Crystal record: ScH2F (P4/mmm)

ScH2F was built from YH2F (P4/mmm; itself a randomly generated crystal) by replacing Y by Sc.

How was it computed?
PBEsol: plane-wave DFT (GPAW), gave the structure
PET-MAD-S 1.6: machine-learned potential, relaxed for itself
revTPSS: meta-GGA DFT (VASP), at the PBEsol geometry
optB88-vdW: plane-wave DFT (VASP), at the PBEsol geometry

Computing times, on virtual CPUs of a shared server
Method | k-points | One run
PBEsol (GPAW) | 9×9×9 | 2.1 min on 2 CPUs
optB88-vdW (VASP) | 9×9×9 | not given
revTPSS (VASP) | 9×9×9 | not given
PET-MAD-S 1.6 | n/a | under 1 s on 1 CPU
One run is the wall time to compute the 4-atom cell from scratch, at fixed geometry with those k-points, plus any analysis of its bands, orbitals and charges, which differs between methods.

A machine-learned potential finds that this structure, once disturbed, distorts and gains at least 159 meV per atom.

Where are the atoms?
data_ScH2F
_symmetry_space_group_name_H-M 'P4/mmm'
_symmetry_Int_Tables_number 123
_cell_length_a 3.872
_cell_length_b 3.872
_cell_length_c 3.997
_cell_angle_alpha 90
_cell_angle_beta 90
_cell_angle_gamma 90
loop_
_atom_site_label
_atom_site_fract_x
_atom_site_fract_y
_atom_site_fract_z
H1 0 0.5 0.5
F1 0.5 0.5 0
Sc1 0.5 0.5 0.5

Sc has 2 F at 2.00 and 4 H at 1.94 Å.

What is known of its stability?
At 0 K, PBEsol finds it unstable, with imaginary vibration at the zone centre (down to 351i cm⁻¹).

What does the calculation predict?
Property | PBEsol | PET-MAD-S 1.6 | revTPSS | optB88-vdW
Band gap (eV) | 2.02 | n/a | 2.77 | 2.21
Formation energy (eV/atom) | −1.424 | −1.530 | n/a | n/a
Volume per atom (Å³) | 14.98 | 15.26 | n/a | n/a
Bulk modulus (GPa) | n/a | 57 | n/a | n/a
Harmonic-mean electron mass (m_e) | 0.940 | n/a | 1.012 | 0.985
Harmonic-mean hole mass (m_e) | 0.64 | n/a | 0.72 | 0.67

In PBEsol the gap is direct; the valence edge is mainly H s; the conduction edge is mainly Sc d.